Relaxed crystal structures

In2SnSe (I-42d), relaxed in r2SCAN:
{"group": "I-42d", "cell": {"a": 6.374, "c": 13.053}, "sites": [["In", "8d", 0.2523, 0.25, 0.125], ["Sn", "4a", 0, 0, 0], ["Se", "4b", 0, 0, 0.5]]}

In2SnS (I-42d), relaxed in r2SCAN:
{"group": "I-42d", "cell": {"a": 6.225, "c": 12.749}, "sites": [["In", "8d", 0.267, 0.25, 0.125], ["Sn", "4a", 0, 0, 0], ["S", "4b", 0, 0, 0.5]]}
